Relaxed structures from a DFT study of an O vacancy in amorphous In2O3

They can include metastable forms and reference structures, such as a clean host or a free molecule. Learned potentials proposed many of the starting structures, and made any amorphous part.

A periodic cell (In72O107, charge +2), relaxed in HSE06:
179
Lattice="13.4364 0 0 0 13.4364 0 0 0 13.4364" pbc="T T T"
O 11.296 4.165 0.074
O 12.651 12.061 0.09
In 2.204 8.919 0.348
In 7.36 9.673 0.391
O 12.327 1.661 0.453
O 8.658 2.204 0.547
O 6.392 7.641 0.465
O 1.478 6.988 0.597
O 11.187 7.154 0.659
In 7.201 3.614 0.79
O 0.306 9.58 0.81
In 13.208 3.666 1.001
O 9.419 12.978 1.12
O 8.208 5.407 1.173
O 5.579 10.663 1.235
O 10.911 10.456 1.484
In 2.826 13.297 1.456
O 6.77 0.421 1.639
In 10.497 5.385 1.581
In 3.81 3.888 1.712
In 13.122 7.355 1.657
In 10.053 8.588 1.902
O 4.514 5.87 1.961
In 12.958 11.152 2.001
O 5.758 3.206 2.098
O 8.123 10.363 2.205
O 3.329 1.815 2.333
O 12.691 5.315 2.261
In 6.492 6.56 2.301
In 8.76 1.145 2.41
O 2.991 8.787 2.35
O 1.048 0.027 2.456
In 12.431 0.947 2.514
In 6.661 12.026 2.59
O 2.076 4.652 2.684
O 0.118 2.695 2.801
O 8.554 7.567 2.935
In 4.739 9.684 2.938
In 9.885 11.638 2.949
O 10.605 1.9 2.986
In 2.854 6.554 3.038
O 11.784 8.248 3.025
O 4.426 12.832 2.974
O 11.823 12.52 3.135
In 5.403 1.432 3.214
O 10.03 4.871 3.446
O 0.931 7.501 3.468
In 1.762 1.715 3.746
O 5.791 8.058 3.681
O 8.418 12.868 3.694
O 7.609 2.122 3.936
O 0.457 10.906 3.857
In 0.296 4.528 4.039
O 6.842 5.544 4.124
In 7.707 9.221 4.101
In 1.694 9.337 4.082
O 6.161 10.763 4.157
O 9.66 10.023 4.319
In 10.348 3.157 4.634
In 8.887 6.157 4.598
O 3.516 10.254 4.683
In 12.336 7.611 4.835
O 4.799 2.724 4.905
O 0.326 0.834 5.01
O 3.488 6.181 5.047
In 4.562 12.092 5.046
O 5.988 0.215 5.074
In 6.776 3.684 5.123
O 1.725 3.276 5.235
In 13.172 12.339 5.227
O 12.251 3.609 5.325
In 8.015 0.538 5.423
In 5.616 6.763 5.496
O 13.411 6.021 5.594
O 7.816 7.782 5.64
O 8.805 4.28 5.781
O 10.586 6.836 5.834
O 11.174 12.287 5.799
O 9.717 1.625 6.039
In 3.509 4.205 6.035
O 12.536 9.273 6.047
In 10.755 10.328 5.991
O 1.808 8.698 6.118
O 3.48 13.383 6.345
In 13.405 2.299 6.454
O 5.565 4.883 6.508
In 5.064 1.314 6.635
In 3.756 9.499 6.7
In 1.471 6.76 6.866
O 6.945 2.42 7.009
O 5.063 11.17 6.976
O 8.407 12.663 6.969
O 4.89 7.886 7.099
O 0.216 11.825 7.238
In 10.433 0.019 7.348
In 11.568 5.59 7.32
In 9.165 7.817 7.284
In 9.025 3.052 7.544
In 0.58 9.822 7.542
O 12.283 1.021 7.737
O 4.094 2.785 7.738
O 9.828 9.718 7.667
O 2.575 5.295 7.771
O 10.983 3.73 7.906
In 6.883 11.779 8.047
O 0.951 2.806 8.184
O 7.526 6.876 8.161
O 2.608 10.467 8.204
In 3.571 12.33 8.211
O 13.308 6.17 8.32
In 5.938 3.898 8.361
O 10.257 6.613 8.613
O 5.44 13.386 8.615
O 1.867 8.012 8.752
O 9.721 1.439 8.92
In 6.058 8.034 8.854
O 6.818 9.906 8.949
In 13.312 13.019 8.994
O 2.022 0.021 9.102
In 2.7 2.002 9.065
O 8.041 4.167 9.128
O 12.778 9.397 9.169
O 11.038 12.235 9.171
In 0.891 4.522 9.33
In 11.647 2.429 9.421
In 3.323 6.401 9.444
In 10.881 10.152 9.465
O 5.085 5.337 9.575
In 8.566 6.167 9.763
O 7.972 12.136 9.848
In 0.125 7.625 10.013
O 4.359 8.16 10.038
In 2.807 9.576 10.186
O 5.964 2.73 10.262
In 9.508 13.373 10.335
O 12.857 1.091 10.436
O 2.564 3.602 10.423
O 12.633 4.014 10.385
O 9.432 8.975 10.409
In 5.738 0.631 10.603
O 1.554 6.121 10.622
O 3.74 11.41 10.598
In 7.84 10.275 10.745
O 3.665 1.109 10.914
In 8.037 3.034 10.899
O 6.984 7.103 11.021
O 0.49 12.088 10.996
O 10.121 3.127 11.216
O 7.873 1.013 11.404
In 5.036 4.336 11.431
O 12.177 6.988 11.407
In 2.438 12.859 11.363
In 11.353 5.032 11.55
O 1.219 9.052 11.468
O 9.56 6.106 11.612
O 11.345 10.166 11.815
O 4.032 6.105 12.046
In 10.569 8.14 12.034
O 6.281 9.754 12.009
O 10.643 0.133 12.081
In 5.219 7.834 12.051
In 2.495 2.491 12.193
In 13.344 10.473 12.194
In 12.992 0.318 12.322
O 7.026 4.361 12.287
O 5.816 12.888 12.312
In 2.088 5.721 12.567
O 3.743 9.223 12.573
In 4.741 11.127 12.627
O 8.463 11.303 12.63
O 1.584 0.785 12.827
In 7.907 6.525 12.841
In 10.479 2.125 13.018
O 4.085 3.443 13.095
O 1.237 3.948 13.091
In 10.486 11.675 13.198
In 7.68 13.285 13.182
O 8.986 8.399 13.409
O 2.95 11.936 13.38

A periodic cell (In72O107, charge +2), relaxed in r2SCAN:
179
Lattice="13.4364 0 0 0 13.4364 0 0 0 13.4364" pbc="T T T"
O 12.633 12.015 0.125
O 1.973 3.768 0.232
O 11.106 4.047 0.226
O 2.728 11.441 0.182
In 7.331 9.655 0.349
O 12.384 1.695 0.38
O 8.403 2.124 0.418
O 6.398 7.625 0.45
In 2.271 9.146 0.48
O 11.095 7.031 0.593
In 6.818 3.52 0.654
O 0.206 9.406 0.66
O 1.872 7.066 0.805
In 13.296 3.793 0.994
O 8.037 5.293 1.103
O 9.332 13.014 1.103
O 5.575 10.661 1.231
In 13.195 7.191 1.41
O 10.743 10.452 1.361
In 2.599 13.073 1.46
O 6.641 0.452 1.713
In 3.715 3.876 1.729
In 10.353 5.33 1.655
In 10.075 8.526 1.811
O 4.571 5.795 1.986
In 12.765 10.765 2.044
O 3.229 1.768 2.213
O 8.088 10.367 2.187
In 6.582 6.504 2.271
In 12.405 0.901 2.401
In 8.664 1.229 2.378
O 3.022 8.879 2.442
O 0.963 0.129 2.538
O 5.788 3.212 2.453
O 12.579 5.396 2.452
In 6.688 12.022 2.602
O 0.017 2.75 2.818
O 11.968 8.531 2.777
O 10.601 1.886 2.863
O 2.083 4.65 2.892
In 2.833 6.612 2.916
In 9.841 11.679 2.916
O 8.645 7.527 2.956
In 4.786 9.697 2.989
O 4.228 12.684 2.962
In 5.105 1.269 3.103
O 11.828 12.418 3.082
O 9.898 4.878 3.521
O 0.923 7.558 3.451
O 5.869 8.042 3.639
In 1.706 1.781 3.721
O 0.633 10.977 3.702
O 8.403 12.945 3.697
O 8.035 2.36 4.08
In 0.269 4.538 4.066
In 7.75 9.206 4.056
O 6.959 5.591 4.2
In 1.741 9.345 4.184
O 6.206 10.787 4.196
O 9.699 10.026 4.254
In 10.244 3.106 4.561
In 12.448 7.648 4.58
In 6.485 3.631 4.723
In 8.97 6.246 4.823
O 3.618 10.145 4.828
O 5.949 0.261 4.912
O 4.559 2.642 4.856
O 3.495 6.231 5.01
O 0.316 0.868 5.053
In 4.565 12.026 5.06
In 13.209 12.341 5.09
O 1.641 3.269 5.322
In 7.979 0.631 5.449
In 5.573 6.746 5.436
O 13.426 6.033 5.543
O 12.157 3.642 5.551
O 10.765 7.011 5.738
O 7.805 7.914 5.736
O 12.78 9.375 5.783
O 11.234 12.26 5.785
In 10.914 10.236 5.857
In 3.424 4.253 6.033
O 9.794 1.617 6.072
O 9.371 4.5 6.066
O 1.91 8.671 6.195
O 3.464 13.328 6.308
O 5.54 4.792 6.384
In 0.057 2.278 6.539
In 4.997 1.308 6.563
O 6.938 2.373 6.786
In 11.602 5.35 6.785
In 1.401 6.763 6.916
In 3.9 9.346 6.859
O 5.105 11.124 7.019
O 8.381 12.699 6.955
O 5.102 7.737 7.209
O 0.29 11.952 7.197
In 10.467 13.433 7.316
In 9.016 3.006 7.5
In 0.664 9.932 7.463
In 8.541 8.57 7.582
O 9.987 9.947 7.619
O 4.069 2.772 7.738
O 12.216 1.206 7.833
O 2.518 5.263 7.806
In 6.883 11.714 7.994
In 5.931 3.818 8.245
O 13.117 6.138 8.223
In 3.544 12.332 8.181
O 0.99 2.83 8.334
O 2.668 10.436 8.255
O 8.101 6.743 8.352
O 10.686 4.303 8.464
O 5.427 13.357 8.573
O 1.901 7.94 8.745
O 7.013 9.552 8.699
O 9.682 1.447 8.897
O 12.791 9.432 8.986
In 13.301 13.135 8.979
O 2.038 0.086 9.108
O 7.954 4.006 9.052
In 6.184 7.414 9.072
In 2.757 2.112 9.226
O 11.064 12.35 9.173
In 0.68 4.586 9.332
O 5.19 5.423 9.417
In 9.308 5.569 9.494
In 3.267 6.349 9.533
In 10.979 10.276 9.466
In 11.504 2.499 9.661
O 7.923 11.989 9.789
In 0.142 7.701 9.929
O 4.388 8.107 10.004
O 5.894 2.668 10.169
O 9.454 8.983 10.177
In 2.876 9.531 10.25
In 9.43 13.335 10.298
O 12.904 1.157 10.495
In 5.725 0.529 10.573
O 12.611 4.008 10.618
O 1.446 6.059 10.624
O 3.756 11.432 10.647
O 2.862 3.62 10.721
In 7.771 10.116 10.687
In 7.954 2.94 10.887
O 3.695 1.044 10.953
O 0.422 12.099 10.961
O 6.902 7.228 11.063
O 12.021 7.182 11.125
O 10.013 3.011 11.215
In 2.368 12.838 11.236
O 7.769 0.887 11.307
In 4.987 4.29 11.321
O 1.152 9.071 11.339
O 9.648 6.028 11.483
O 11.3 10.232 11.705
O 3.942 6.023 11.938
In 10.446 8.209 11.898
In 11.673 5.267 11.961
O 6.206 9.79 11.975
O 10.597 0.15 12.05
O 7.018 4.395 12.139
In 5.149 7.783 12.108
In 13.323 10.458 12.189
In 13.007 0.293 12.352
O 5.688 12.921 12.416
In 2.896 2.331 12.471
O 3.67 9.18 12.462
In 1.961 5.681 12.647
O 8.418 11.294 12.566
In 7.899 6.399 12.698
In 4.666 11.11 12.684
O 1.763 0.599 12.926
In 10.4 2.125 13.078
In 10.44 11.722 13.136
O 4.721 3.214 13.243
O 13.363 5.525 13.209
In 7.604 13.296 13.194
O 8.936 8.356 13.308

A periodic cell (In72O107, charge +2), relaxed in HSE06:
179
Lattice="13.4364 0 0 0 13.4364 0 0 0 13.4364" pbc="T T T"
O 12.609 12.083 0.087
O 1.962 3.789 0.244
O 11.043 4.05 0.194
O 12.351 1.721 0.383
O 8.425 2.104 0.409
In 7.345 9.638 0.357
O 6.415 7.621 0.464
In 2.234 9.019 0.464
In 6.864 3.511 0.64
O 11.075 6.974 0.603
O 0.279 9.578 0.676
O 1.747 7.031 0.818
In 13.274 3.753 0.978
O 8.039 5.305 1.106
O 9.35 12.984 1.091
O 5.579 10.649 1.232
O 10.83 10.429 1.385
In 2.713 13.222 1.449
In 13.132 7.096 1.464
O 6.678 0.437 1.697
In 3.72 3.886 1.687
In 10.309 5.292 1.653
In 10.104 8.505 1.816
O 4.513 5.842 1.964
In 12.859 10.986 1.981
O 8.1 10.355 2.172
O 3.267 1.78 2.292
O 5.727 3.225 2.291
In 6.533 6.486 2.28
In 12.397 0.926 2.4
In 8.683 1.177 2.362
O 12.598 5.288 2.444
O 3.005 8.893 2.423
O 0.981 0.088 2.469
In 6.661 12.019 2.583
O 0.044 2.715 2.812
O 11.939 8.318 2.803
O 10.583 1.888 2.886
O 2.112 4.636 2.911
In 9.853 11.638 2.889
In 2.824 6.585 2.985
O 8.652 7.524 2.956
In 4.782 9.681 2.98
O 4.3 12.751 2.971
O 11.807 12.476 3.069
In 5.219 1.367 3.164
O 9.914 4.868 3.539
O 0.95 7.541 3.494
In 1.702 1.734 3.714
O 5.855 8.042 3.651
O 8.416 12.887 3.67
O 0.544 10.947 3.77
O 7.923 2.24 4.031
In 7.754 9.197 4.03
In 0.306 4.498 4.058
O 6.897 5.611 4.197
In 1.731 9.353 4.168
O 9.71 10.012 4.246
O 6.202 10.771 4.166
In 10.182 3.092 4.566
In 12.453 7.585 4.629
In 8.946 6.231 4.807
O 3.604 10.173 4.801
O 5.968 0.241 4.95
O 4.743 2.712 4.902
O 0.326 0.844 5.044
In 6.75 3.687 5.042
In 4.578 12.041 5.05
O 3.492 6.211 5.063
In 13.2 12.338 5.147
O 1.671 3.228 5.306
In 8.001 0.546 5.411
In 5.562 6.743 5.459
O 12.108 3.642 5.574
O 0.078 5.993 5.555
O 7.853 7.93 5.721
O 10.786 6.807 5.751
O 12.728 9.284 5.844
O 11.228 12.237 5.791
O 8.778 4.295 5.868
In 10.906 10.224 5.851
In 3.479 4.218 6.032
O 9.765 1.606 6.064
O 1.918 8.68 6.186
O 3.5 13.324 6.337
In 0.042 2.268 6.51
O 5.561 4.839 6.493
In 5.018 1.307 6.567
In 3.911 9.388 6.825
O 6.907 2.328 6.917
In 11.814 5.362 6.862
In 1.506 6.752 6.907
O 5.125 11.141 7.008
O 8.393 12.677 6.957
O 5.123 7.795 7.204
O 0.262 11.908 7.216
In 10.473 13.428 7.31
In 8.96 2.977 7.503
In 0.66 9.897 7.469
In 8.479 8.603 7.579
O 10.024 9.858 7.613
O 4.06 2.747 7.744
O 12.226 1.174 7.804
O 2.588 5.269 7.819
In 6.876 11.747 8.018
O 2.676 10.438 8.223
In 3.559 12.331 8.219
O 0.962 2.838 8.276
In 5.885 3.815 8.316
O 10.581 4.355 8.296
O 13.235 6.113 8.256
O 8.054 6.796 8.389
O 5.437 13.336 8.626
O 7.004 9.58 8.732
O 1.909 7.952 8.754
O 9.704 1.45 8.871
O 12.811 9.434 9.021
In 13.314 13.128 8.993
O 2.027 0.061 9.106
O 7.938 4.003 9.072
In 6.156 7.447 9.11
In 2.707 2.057 9.169
O 11.065 12.339 9.16
In 0.784 4.532 9.41
In 9.269 5.578 9.449
In 10.985 10.274 9.45
O 5.162 5.439 9.47
In 11.493 2.501 9.61
In 3.256 6.37 9.559
O 7.986 11.991 9.768
In 0.156 7.697 9.946
O 4.367 8.121 10.054
O 5.866 2.718 10.221
O 9.456 9.029 10.202
In 2.868 9.561 10.218
In 9.449 13.355 10.287
O 12.837 1.157 10.471
O 12.521 4.077 10.488
In 5.702 0.582 10.594
O 2.634 3.612 10.6
O 3.757 11.428 10.613
O 1.45 6.097 10.656
In 7.79 10.167 10.703
O 3.673 1.061 10.937
In 7.956 2.949 10.89
O 0.459 12.138 10.989
O 6.832 7.156 11.103
O 10.012 3.001 11.176
O 12.036 7.196 11.153
O 7.771 0.907 11.277
In 5.044 4.376 11.368
O 9.636 6.043 11.426
O 1.186 9.094 11.358
In 2.415 12.828 11.372
O 11.325 10.236 11.71
In 11.64 5.264 11.938
In 10.455 8.225 11.877
O 3.905 6.037 11.977
O 6.235 9.774 11.98
O 10.559 0.149 12.051
O 7.057 4.389 12.165
In 5.132 7.796 12.15
In 13.338 10.494 12.169
In 13.022 0.35 12.336
In 2.831 2.42 12.363
O 5.755 12.914 12.376
O 3.694 9.223 12.565
O 8.435 11.285 12.576
In 1.918 5.673 12.663
In 7.921 6.418 12.708
In 4.723 11.126 12.665
O 1.67 0.768 12.864
In 10.389 2.126 13.035
O 4.65 3.251 13.142
In 10.453 11.708 13.138
O 13.323 5.446 13.174
In 7.643 13.301 13.172
O 8.963 8.354 13.3
O 2.859 11.806 13.409

A periodic cell (In72O107, charge +2), relaxed in r2SCAN:
179
Lattice="13.4364 0 0 0 13.4364 0 0 0 13.4364" pbc="T T T"
O 12.606 1.94 0.13
O 2.025 3.799 0.102
In 10.406 12.036 0.069
O 2.779 11.499 0.162
O 8.228 2.137 0.252
O 10.94 4.162 0.287
O 8.267 11.9 0.337
O 12.6 12.291 0.277
O 6.298 7.597 0.39
In 2.252 9.271 0.418
In 7.255 9.565 0.402
In 6.72 3.605 0.538
O 11.08 7.213 0.613
O 1.77 7.21 0.744
O 0.19 9.586 0.663
In 0.035 3.761 1.049
O 7.873 5.339 1.06
O 5.643 10.739 1.228
O 10.392 0.706 1.37
In 13.094 7.263 1.374
In 2.726 13.15 1.433
In 3.657 3.82 1.626
O 10.657 10.765 1.721
O 6.729 0.456 1.797
In 10.23 5.346 1.849
O 4.374 5.791 1.837
In 12.506 0.719 1.926
In 10.022 8.657 1.924
In 6.365 6.423 2.189
In 12.78 10.768 2.169
In 8.695 1.545 2.337
O 3.224 1.828 2.256
O 5.671 3.258 2.265
O 8.136 9.75 2.296
O 1.017 0.137 2.427
O 3.062 8.919 2.377
In 7.153 11.908 2.354
O 1.731 4.655 2.598
O 13.214 2.66 2.829
O 9.864 3.391 2.786
O 12.274 5.673 2.786
In 2.687 6.578 2.796
O 11.986 8.722 2.79
O 9.241 6.917 2.907
In 4.841 9.763 2.928
O 4.168 12.818 2.995
In 5.231 1.336 3.16
O 12.081 12.575 3.254
O 0.901 7.574 3.378
O 8.644 12.995 3.527
O 5.916 8.058 3.603
In 1.631 1.762 3.669
In 10.234 11.749 3.663
O 0.619 10.9 3.847
O 7.602 2.098 3.998
In 0.17 4.537 4.098
O 6.861 5.6 4.109
O 6.327 10.914 4.051
In 1.813 9.301 4.152
In 7.678 9.286 4.303
In 12.386 7.452 4.41
O 9.709 9.899 4.492
In 10.344 3.182 4.732
O 3.457 6.1 4.824
O 3.705 10.153 4.759
O 4.684 2.679 4.888
In 8.819 6.24 4.872
O 5.944 0.203 4.992
In 6.668 3.671 4.974
In 4.588 12.056 4.997
In 13.264 12.368 5.144
O 0.58 0.805 5.192
O 1.626 3.316 5.221
In 5.445 6.718 5.347
In 7.953 0.505 5.361
O 10.78 6.546 5.409
O 12.146 3.692 5.589
O 0.035 6.031 5.599
O 8.805 4.269 5.727
O 11.155 12.071 5.686
O 7.867 7.883 5.799
O 9.767 1.544 5.939
In 3.451 4.204 6
O 12.746 8.974 5.951
In 11.025 10.002 6.106
O 1.986 8.658 6.154
O 5.549 4.851 6.425
O 3.502 13.3 6.351
In 0.041 2.291 6.506
In 5.029 1.289 6.585
In 3.923 9.416 6.807
O 6.929 2.361 6.884
In 1.446 6.758 6.903
O 8.399 12.643 6.911
O 5.202 11.101 6.983
In 11.698 5.611 7.06
O 4.955 7.704 7.099
O 0.13 11.764 7.176
In 10.444 13.34 7.278
In 8.972 2.896 7.495
In 0.677 9.789 7.513
O 12.215 1.048 7.639
O 4.075 2.774 7.714
O 2.634 5.313 7.743
In 8.842 8.208 7.738
O 9.825 10.014 7.708
In 7.011 11.562 8.035
O 10.675 4.046 8.234
O 10.498 6.935 8.221
O 2.68 10.45 8.22
In 3.626 12.303 8.196
O 0.911 2.888 8.269
In 5.96 3.886 8.271
O 7.782 6.528 8.307
O 13.31 6.092 8.351
O 7.067 9.395 8.569
O 5.534 13.271 8.562
O 1.796 8.037 8.747
O 9.677 1.331 8.836
In 6.065 7.422 8.92
In 13.253 13.068 8.893
O 1.974 0.007 9.021
In 2.654 2.066 9.059
O 8.019 3.967 9.058
O 12.741 9.494 9.087
O 11.083 12.331 9.152
O 5.127 5.453 9.439
In 9.378 5.626 9.365
In 0.735 4.511 9.528
In 3.203 6.381 9.504
In 10.887 10.291 9.546
In 11.437 2.523 9.614
O 8.124 11.678 9.878
In 0.054 7.707 9.953
O 4.331 8.137 9.963
O 5.87 2.733 10.152
In 2.812 9.57 10.236
O 12.874 1.189 10.329
O 9.55 8.857 10.259
In 9.416 13.273 10.307
In 5.641 0.622 10.476
O 2.627 3.632 10.542
O 12.484 4.084 10.62
In 7.692 9.67 10.556
O 3.752 11.462 10.591
O 1.442 6.152 10.682
O 3.606 1.098 10.751
In 7.961 2.962 10.895
O 6.916 7.513 11.01
O 0.359 12.147 10.988
O 7.687 0.854 11.168
O 10.002 2.895 11.228
In 2.346 12.846 11.175
In 4.952 4.335 11.273
O 9.642 6.034 11.437
O 12.176 7.232 11.415
O 1.132 9.187 11.408
O 3.911 6.042 11.938
O 11.15 10.381 11.923
O 6.988 4.505 12.037
In 10.535 8.244 12.049
O 6.343 10.038 12.026
O 10.552 0.13 12.058
In 11.614 5.287 12.069
In 5.096 7.792 12.053
In 12.984 0.373 12.202
In 13.208 10.549 12.224
In 2.832 2.358 12.287
O 3.725 9.255 12.437
O 5.423 13.143 12.391
In 7.912 6.449 12.62
In 1.916 5.777 12.68
In 4.69 11.193 12.653
O 1.781 0.625 12.83
O 4.678 3.173 13.059
In 7.266 0.211 13.173
In 10.429 2.176 13.154
O 8.881 8.408 13.282
O 13.326 5.495 13.38

A periodic cell (In72O107, charge +2), relaxed in HSE06:
179
Lattice="13.4364 0 0 0 13.4364 0 0 0 13.4364" pbc="T T T"
O 12.595 1.974 0.118
O 2.054 3.807 0.081
In 10.426 12.028 0.061
O 2.846 11.505 0.244
O 8.216 2.131 0.277
O 10.826 4.201 0.252
O 12.582 12.365 0.258
O 6.257 7.597 0.398
In 7.242 9.513 0.416
O 8.298 11.932 0.363
In 6.726 3.603 0.526
In 2.283 9.292 0.473
O 11.13 7.269 0.599
O 1.736 7.23 0.732
O 0.251 9.688 0.67
In 0.118 3.735 1.05
O 7.794 5.357 1.053
O 5.669 10.718 1.252
O 10.404 0.753 1.391
In 13.103 7.231 1.394
In 2.761 13.138 1.489
In 3.666 3.8 1.602
O 10.689 10.763 1.723
O 6.74 0.438 1.809
O 4.346 5.772 1.831
In 12.518 0.697 1.887
In 10.283 5.317 1.885
In 10.052 8.645 1.919
O 5.658 3.233 2.222
In 6.319 6.406 2.188
In 12.79 10.746 2.208
In 8.698 1.55 2.346
O 3.225 1.826 2.264
O 8.169 9.713 2.281
In 7.183 11.896 2.337
O 1.029 0.146 2.399
O 3.089 8.903 2.404
O 1.723 4.648 2.585
O 13.238 2.648 2.81
O 9.868 3.398 2.825
O 12.303 5.665 2.781
In 2.681 6.555 2.808
O 12.013 8.703 2.797
O 9.311 6.883 2.895
In 4.868 9.749 2.945
O 4.186 12.846 3.039
In 5.254 1.342 3.165
O 12.106 12.569 3.251
O 0.926 7.574 3.395
O 8.665 12.985 3.527
O 5.938 8.049 3.605
In 1.626 1.755 3.659
In 10.259 11.758 3.655
O 0.615 10.882 3.888
O 7.6 2.095 4.001
O 6.363 10.906 4.038
In 0.173 4.516 4.101
O 6.87 5.597 4.111
In 1.833 9.3 4.164
In 7.707 9.286 4.286
In 12.403 7.44 4.423
O 9.725 9.919 4.484
In 10.345 3.179 4.761
O 3.505 6.079 4.786
In 8.839 6.227 4.848
O 3.725 10.162 4.759
O 4.714 2.693 4.88
O 5.961 0.209 5.011
In 6.691 3.674 4.997
In 4.625 12.055 5.007
O 0.621 0.788 5.192
O 1.643 3.308 5.202
In 13.268 12.372 5.166
In 7.965 0.487 5.346
In 5.457 6.709 5.348
O 10.809 6.463 5.374
O 12.164 3.654 5.571
O 0.045 6.014 5.594
O 8.803 4.266 5.731
O 11.165 12.062 5.686
O 7.926 7.883 5.767
O 9.746 1.547 5.949
In 3.456 4.219 5.977
O 12.723 8.945 5.97
In 11.024 10.003 6.1
O 1.991 8.658 6.16
O 5.552 4.852 6.427
O 3.539 13.302 6.353
In 0.049 2.269 6.495
In 5.026 1.317 6.559
In 3.928 9.423 6.802
O 6.914 2.38 6.905
In 1.401 6.765 6.924
O 8.393 12.652 6.917
O 5.21 11.102 6.977
In 11.679 5.603 7.073
O 5.002 7.742 7.075
O 0.145 11.739 7.182
In 10.438 13.335 7.276
In 8.957 2.89 7.504
In 0.676 9.775 7.521
O 12.238 0.976 7.566
O 4.065 2.779 7.697
O 2.659 5.358 7.695
In 8.805 8.21 7.723
O 9.832 9.977 7.697
In 6.999 11.586 8.049
O 0.901 2.906 8.247
O 10.663 4.035 8.231
O 10.44 6.915 8.182
O 2.704 10.445 8.23
In 3.626 12.308 8.179
In 5.941 3.895 8.273
O 7.745 6.564 8.346
O 13.289 6.065 8.358
O 7.057 9.412 8.59
O 5.522 13.235 8.606
O 1.753 8.035 8.735
O 9.686 1.33 8.835
In 6.033 7.45 8.943
In 13.235 13.064 8.879
O 1.968 0.019 8.996
In 2.64 2.081 9.03
O 8.011 3.974 9.052
O 12.717 9.473 9.067
O 11.063 12.317 9.144
O 5.1 5.455 9.444
In 9.343 5.643 9.363
In 3.173 6.365 9.488
In 10.882 10.284 9.525
In 0.685 4.49 9.554
In 11.383 2.544 9.651
O 8.116 11.695 9.875
In 0.045 7.716 9.967
O 4.281 8.118 9.969
O 5.861 2.75 10.145
In 2.801 9.579 10.247
O 12.806 1.181 10.297
O 9.546 8.909 10.305
In 9.407 13.279 10.309
In 5.638 0.635 10.487
O 2.553 3.615 10.516
O 12.444 4.084 10.641
In 7.681 9.695 10.564
O 3.713 11.456 10.64
O 3.61 1.115 10.714
O 1.432 6.144 10.675
In 7.947 2.966 10.882
O 6.868 7.528 11.036
O 0.354 12.171 10.981
In 2.334 12.882 11.125
O 7.672 0.87 11.171
O 9.967 2.871 11.243
In 4.975 4.356 11.278
O 9.612 6.03 11.419
O 12.139 7.215 11.383
O 1.103 9.21 11.367
O 6.992 4.497 12.031
O 3.894 6.027 11.953
O 11.18 10.381 11.963
O 10.507 0.129 12.066
In 11.588 5.299 12.081
In 5.058 7.777 12.07
In 10.546 8.27 12.065
O 6.371 10.075 12.055
In 12.986 0.412 12.18
In 2.833 2.368 12.247
In 13.229 10.585 12.232
O 5.443 13.141 12.389
O 3.717 9.258 12.459
In 7.904 6.45 12.618
In 1.897 5.79 12.677
In 4.698 11.201 12.662
O 1.761 0.653 12.758
O 4.674 3.171 13.023
In 7.277 0.21 13.178
In 10.415 2.185 13.169
O 8.873 8.37 13.281
O 13.317 5.454 13.387
